Relaxed surfaces of Sn2V3S6 (R-3)

Miller indices refer to the conventional cell with roughly a = 6.3 Å, c = 19.0 Å. A slab's termination, or an adsorbate's site, needn't be the most stable one. Unless it was free, the lattice is the bulk crystal's, which may come from another functional.

A (11-20) slab (48 S, 16 Sn and 24 V atoms), relaxed in r2SCAN with the first 36 atoms held:
88
Lattice="11.1309 0 0 -3.7103 12.4018 0 0 0 28.117" pbc="T T F"
S 5.606 1.588 11.678
S -1.815 7.789 11.678
V 3.71 0.023 12.452
Sn 0 1.358 12.452
V 7.421 3.1 12.452
Sn 3.71 4.843 12.452
V 0 6.178 12.452
V 7.421 6.224 12.452
Sn 3.71 7.558 12.452
V 0 9.301 12.452
Sn 7.421 11.044 12.452
V 3.71 12.379 12.452
S 9.236 4.613 13.226
S 1.815 10.814 13.226
S 5.843 4.613 13.637
S -1.578 10.814 13.637
S 1.618 4.613 13.706
S 5.328 10.814 13.706
S 7.658 1.588 14.411
S 0.238 7.789 14.411
S 3.433 1.588 14.48
S 7.143 7.789 14.48
S 0.04 1.588 14.891
S 3.75 7.789 14.891
V 9.276 0.023 15.665
Sn 5.565 1.358 15.665
V 1.855 3.1 15.665
Sn 9.276 4.843 15.665
V 1.855 6.224 15.665
V 5.565 6.178 15.665
Sn -1.855 7.558 15.665
V 5.565 9.301 15.665
Sn 1.855 11.044 15.665
V -1.855 12.379 15.665
S 3.67 4.613 16.439
S 7.38 10.814 16.439
S 1.667 4.537 7.517
S 5.377 10.738 7.517
Sn -0.713 3.81 8.249
Sn 2.997 10.011 8.249
S 3.537 1.375 8.43
S 7.248 7.576 8.43
S 0.256 1.313 8.493
S 3.966 7.514 8.493
V 2.065 2.981 9.225
V 5.775 9.182 9.225
Sn 5.801 2.287 9.279
Sn -1.619 8.488 9.279
V 2.157 5.94 9.453
V 5.867 12.141 9.453
V 2.005 0.09 9.749
V 5.715 6.291 9.749
S 3.984 4.411 10.021
S 7.694 10.611 10.021
S 0.391 4.606 10.449
S 4.101 10.807 10.449
S 7.345 4.726 10.5
S -0.075 10.927 10.5
S 9.002 1.587 11.24
S 1.581 7.788 11.24
S 2.172 1.745 11.404
S 5.882 7.945 11.404
S 7.104 4.456 16.713
S -0.316 10.657 16.713
S 0.274 4.614 16.877
S 3.984 10.815 16.877
S 1.931 1.475 17.617
S 5.641 7.675 17.617
S 8.885 1.595 17.668
S 1.464 7.796 17.668
S 5.292 1.79 18.096
S -2.128 7.991 18.096
V 7.271 6.111 18.368
V -0.15 12.312 18.368
V 7.119 0.261 18.664
V -0.301 6.462 18.664
Sn 3.474 3.914 18.838
Sn 7.185 10.115 18.838
V 7.211 3.22 18.892
V -0.21 9.421 18.892
S 9.02 4.888 19.624
S 1.599 11.089 19.624
S 5.738 4.826 19.687
S -1.682 11.027 19.687
Sn 9.989 2.39 19.868
Sn 2.568 8.591 19.868
S 7.609 1.664 20.6
S 0.188 7.865 20.6

A (2-1-13) slab (48 S, 16 Sn and 24 V atoms), relaxed in r2SCAN with the first 28 atoms held:
88
Lattice="11.1309 0 0 -3.7103 13.9679 0 0 0 26.6148" pbc="T T F"
Sn 0 1.205 11.079
Sn -1.855 8.189 11.079
V 7.421 2.753 11.881
V 5.565 9.737 11.881
Sn 3.71 4.3 12.683
Sn 1.855 11.284 12.683
S 7.658 0.509 12.924
S 5.803 7.493 12.924
S 3.433 0.477 12.986
S 1.578 7.461 12.986
S 9.236 3.74 13.264
V 0 5.485 13.297
V 7.421 5.526 13.318
S 7.38 10.724 13.264
V -1.855 12.469 13.297
V 5.565 12.51 13.318
S 0.04 0.288 13.351
S -1.815 7.272 13.351
S 5.843 3.55 13.629
S 3.988 10.534 13.629
S 1.618 3.518 13.691
S -0.238 10.502 13.691
Sn 3.71 6.711 13.932
Sn 1.855 13.695 13.932
V 1.855 1.274 14.734
V 0 8.258 14.734
Sn 9.276 2.822 15.536
Sn 7.421 9.806 15.536
S 0.745 2.596 7.718
S 3.88 3.572 7.701
S -1.11 9.58 7.718
S 2.025 10.556 7.701
S 1.534 6.812 8.109
S -0.321 13.796 8.109
V 2.628 1.889 8.332
V 0.773 8.873 8.332
Sn 6.451 3.394 8.672
Sn 4.596 10.378 8.672
V 1.989 4.475 9.103
V 0.134 11.458 9.103
Sn 9.434 5.885 9.274
Sn 7.579 12.869 9.274
S 8.934 2.019 10.134
S 7.078 9.003 10.134
S 5.685 1.758 10.397
S 3.83 8.742 10.397
V 3.695 0.189 10.516
S 2.344 2.316 10.546
S 3.691 5.491 10.483
V 1.84 7.173 10.516
S 0.489 9.3 10.546
S 1.835 12.475 10.483
V 7.499 0.099 10.616
V 5.644 7.083 10.616
S 7.265 5.123 10.717
S 5.41 12.107 10.717
S 0.254 5.211 10.774
S -1.601 12.195 10.774
S 7.167 5.8 15.841
S 5.312 12.784 15.841
S 0.156 5.888 15.898
S -1.699 12.872 15.898
V 1.776 3.929 15.999
V -0.079 10.913 15.999
S 6.932 1.712 16.069
V 5.58 3.838 16.099
S 3.73 5.52 16.131
S 5.077 8.696 16.069
V 3.725 10.822 16.099
S 1.875 12.504 16.131
S 3.591 2.269 16.217
S 1.736 9.253 16.218
S 0.342 2.009 16.481
S -1.513 8.993 16.481
Sn 9.117 5.126 17.341
Sn 7.262 12.11 17.341
V 5.432 6.537 17.512
V 3.576 13.52 17.512
Sn 2.825 0.634 17.942
Sn 0.97 7.618 17.942
V 6.648 2.138 18.282
V 4.793 9.122 18.282
S 5.886 4.199 18.506
S 4.031 11.183 18.506
S 5.396 0.455 18.914
S 8.53 1.431 18.897
S 3.541 7.439 18.914
S 6.675 8.415 18.897

A (10-11) slab (24 S, 8 Sn and 12 V atoms), relaxed in r2SCAN with the first 16 atoms held:
44
Lattice="6.4264 0 0 0 12.9449 0 0 0 24.4457" pbc="T T F"
V 0 1.041 10.452
V 3.213 7.514 10.452
S 1.185 5.935 10.635
S 4.398 12.407 10.635
S 5.653 3.105 11.729
S 2.44 9.578 11.729
Sn 3.213 2.896 11.834
Sn 0 9.368 11.834
Sn 3.213 0.295 12.612
Sn 0 6.767 12.612
S 0.774 0.085 12.716
S 3.987 6.558 12.716
S 2.028 3.728 13.811
S 5.241 10.2 13.811
V 0 2.149 13.994
V 3.213 8.621 13.994
Sn 3.252 4.311 7.488
S 0.834 5.192 7.475
Sn 0.039 10.783 7.488
S 4.048 11.665 7.475
S 5.247 2.088 8.439
S 2.034 8.56 8.439
V 3.502 0.572 8.783
V 0.289 7.044 8.783
S 4.505 5.778 9.162
S 1.292 12.251 9.162
V 6.361 4.012 9.494
V 3.148 10.485 9.494
S 2.029 2.586 9.681
S 5.242 9.058 9.681
S 4.398 0.605 14.765
S 1.185 7.077 14.765
V 3.278 5.651 14.951
V 0.065 12.123 14.951
S 5.134 3.884 15.284
S 1.921 10.357 15.284
V 2.925 2.619 15.663
V 6.138 9.091 15.663
S 1.179 1.102 16.006
S 4.393 7.575 16.006
S 2.379 4.471 16.971
Sn 6.387 5.352 16.957
S 5.592 10.943 16.971
Sn 3.174 11.825 16.957

A (01-12) slab (36 S, 12 Sn and 18 V atoms), relaxed in r2SCAN with the first 22 atoms held:
66
Lattice="6.4264 0 0 0 14.4523 0 0 0 28.3721" pbc="T T F"
S 5.241 5.983 12.056
S 5.241 13.209 12.056
V 0 3.79 12.582
V 0 11.017 12.582
S 1.959 5.295 13.206
S 1.959 12.521 13.206
S 0.774 1.474 13.405
S 0.774 8.7 13.405
Sn 3.213 1.693 13.489
Sn 3.213 8.919 13.489
V 0 6.471 14.186
V 0 13.697 14.186
Sn 3.213 4.022 14.883
Sn 3.213 11.249 14.883
S 5.653 4.241 14.967
S 5.653 11.467 14.967
S 4.468 0.42 15.166
S 4.468 7.647 15.166
V 0 1.925 15.79
V 0 9.151 15.79
S 1.185 6.959 16.316
S 1.185 14.185 16.316
S 2.118 1.318 7.634
S 2.118 8.544 7.634
Sn 0.116 4.267 8.141
Sn 0.116 11.493 8.141
V 3.185 6.805 8.586
V 3.185 14.031 8.586
S 5.019 1.004 8.671
S 3.939 4.508 8.727
S 5.019 8.23 8.671
S 3.939 11.734 8.727
V 3.077 2.264 9.591
V 3.077 9.49 9.591
Sn 0.01 6.613 9.885
Sn 0.01 13.839 9.885
S 1.168 3.491 10.393
S 1.168 10.718 10.393
S 2.33 0.037 10.682
S 2.33 7.263 10.682
V 3.188 4.892 11.089
V 3.188 12.118 11.089
S 4.371 2.707 11.566
S 4.371 9.933 11.566
S 2.056 3.008 16.807
S 2.056 10.234 16.807
V 3.238 0.823 17.284
V 3.238 8.05 17.284
S 4.096 5.678 17.69
S 4.096 12.904 17.69
S 5.258 2.224 17.979
S 5.258 9.45 17.979
Sn 6.417 6.328 18.487
Sn 6.417 13.555 18.487
V 3.35 3.451 18.781
V 3.35 10.677 18.781
S 2.487 1.208 19.645
S 2.487 8.434 19.645
S 1.407 4.711 19.701
S 1.407 11.937 19.701
V 3.242 6.136 19.786
V 3.242 13.363 19.786
Sn 6.31 1.448 20.231
Sn 6.31 8.675 20.231
S 4.308 4.398 20.738
S 4.308 11.624 20.738
